Relaxed point defects in GaP6N11 (Cm)

Each is one defect in a periodic cell, named by the atoms that it adds and removes. Nearby atoms may have rearranged, and its site needn't be the most stable one. Unless it was free, the lattice is the bulk crystal's, which may come from another functional.

One interstitial H atom (Ga4HN44P24, charge +1), loosely relaxed in r2SCAN+rVV10:
73
Lattice="4.9436 -8.1548 0.034 -4.9436 -8.1548 -0.034 -3.6383 0 -8.9131" pbc="T T T"
Ga -6.029 -8.146 -8.874
Ga -3.599 -12.228 -8.847
Ga -3.595 -4.065 -8.845
Ga -0.917 -8.147 -8.692
N -4.448 -13.681 -7.698
N -4.439 -10.751 -7.672
N -6.932 -9.593 -7.734
N -1.959 -9.618 -7.694
N -6.932 -6.697 -7.735
N -1.958 -6.675 -7.693
N -4.438 -5.542 -7.673
N -4.447 -2.611 -7.698
N -4.187 -8.145 -7.607
N 0.722 -8.146 -7.47
N -1.738 -12.251 -7.439
N -1.74 -4.04 -7.442
P -3.498 -14.877 -7.086
P -5.969 -10.774 -7.095
P -1.028 -10.831 -7.075
P -3.481 -9.535 -7.108
P -3.479 -6.757 -7.108
P -5.968 -5.517 -7.095
P -1.029 -5.46 -7.076
P -3.498 -1.414 -7.086
N -0.849 -10.48 -5.505
N -5.779 -10.32 -5.533
N 1.621 -9.82 -5.452
N -3.299 -9.686 -5.487
N -3.298 -6.602 -5.487
N 1.621 -6.473 -5.452
N -5.777 -5.976 -5.535
N -0.849 -5.804 -5.504
N -4.162 -12.14 -4.883
N -4.169 -4.152 -4.885
P 0.649 -10.811 -4.506
P -4.288 -10.637 -4.521
P -4.289 -5.655 -4.521
P 0.65 -5.481 -4.505
P -1.861 -14.803 -4.371
P -1.803 -9.659 -4.427
P -1.802 -6.63 -4.428
P -1.864 -1.493 -4.371
N -1.577 -8.144 -4.194
N 2.879 -8.147 -3.944
N -0.362 -14.517 -3.382
N -2.821 -13.832 -3.414
N -2.85 -10.484 -3.415
N -0.376 -10.151 -3.382
N -0.375 -6.141 -3.383
N -2.848 -5.804 -3.416
N -2.823 -2.463 -3.415
N -0.363 -1.781 -3.381
H 1.402 -8.142 -2.361
P -0.175 -9.667 -1.862
P -0.175 -6.626 -1.861
P -0.151 -14.887 -1.803
P -2.63 -10.807 -1.823
P 2.336 -10.841 -1.77
P -2.632 -5.484 -1.823
P 2.337 -5.453 -1.77
P -0.153 -1.408 -1.803
N 0.557 -8.147 -1.736
N -4.395 -8.148 -1.473
N -1.91 -12.202 -1.391
N -1.911 -4.091 -1.39
N 0.802 -13.687 -1.185
N 0.82 -10.754 -1.156
N -1.655 -9.593 -1.226
N 3.266 -9.609 -1.176
N -1.655 -6.698 -1.227
N 3.268 -6.684 -1.175
N 0.821 -5.539 -1.156
N 0.803 -2.607 -1.184

One interstitial H atom (Ga4HN44P24, charge -1), loosely relaxed in r2SCAN+rVV10:
73
Lattice="4.9436 -8.1548 0.034 -4.9436 -8.1548 -0.034 -3.6383 0 -8.9131" pbc="T T T"
Ga -3.547 -4.051 -8.91
Ga -1.05 -8.156 -8.821
N -4.428 -13.683 -7.67
N -4.435 -10.778 -7.709
N -6.913 -9.624 -7.708
N -1.962 -9.613 -7.675
N -6.913 -6.689 -7.709
N -1.963 -6.699 -7.675
N -4.435 -5.535 -7.711
N -4.427 -2.629 -7.671
N -1.728 -12.23 -7.548
N -4.195 -8.156 -7.545
N 0.739 -8.156 -7.506
N -1.729 -4.083 -7.543
P -3.49 -14.905 -7.095
P -5.961 -10.833 -7.131
P -1.021 -10.832 -7.087
P -3.498 -9.556 -7.111
P -3.499 -6.756 -7.11
P -5.962 -5.479 -7.133
P -1.022 -5.481 -7.086
P -3.49 -1.407 -7.094
N -0.863 -13.836 -5.493
N -0.856 -10.592 -5.486
N -3.333 -9.807 -5.508
N 1.615 -9.755 -5.453
N 1.614 -6.554 -5.453
N -3.334 -6.505 -5.508
N -0.857 -5.721 -5.485
N -0.862 -2.473 -5.49
N -3.977 -12.258 -4.663
N -6.408 -8.155 -4.718
N -3.971 -4.053 -4.665
N -1.563 -8.157 -4.603
P -1.769 -14.804 -4.481
P -4.26 -10.75 -4.492
P -1.806 -9.672 -4.474
P -1.806 -6.642 -4.473
P -4.26 -5.56 -4.493
P -1.77 -1.505 -4.48
P 0.688 -10.703 -4.448
P 0.686 -5.61 -4.447
N -0.363 -14.422 -3.397
N -2.841 -10.397 -3.409
N 2.117 -10.34 -3.35
N -0.369 -10.01 -3.384
N -0.371 -6.304 -3.383
N 2.116 -5.973 -3.35
N -2.842 -5.917 -3.409
N -0.361 -1.885 -3.394
H -5.851 -8.147 -2.582
P -0.171 -15.036 -1.864
P -0.161 -1.293 -1.856
P -2.637 -10.813 -1.836
P 2.35 -10.793 -1.78
P -0.147 -9.584 -1.818
P -0.148 -6.731 -1.817
P -2.643 -5.503 -1.836
P 2.349 -5.521 -1.78
N -1.918 -12.232 -1.507
N 0.547 -8.157 -1.499
N -1.921 -4.083 -1.509
N -4.193 -8.16 -1.332
N 0.792 -13.729 -1.22
N 0.824 -10.763 -1.193
N -1.657 -9.634 -1.216
N -1.658 -6.681 -1.217
N 0.823 -5.551 -1.193
N 0.798 -2.592 -1.216
N 3.307 -9.659 -1.085
N 3.302 -6.653 -1.081
Ga -2.546 -8.157 -0.102
Ga 0.085 -12.269 -0.004
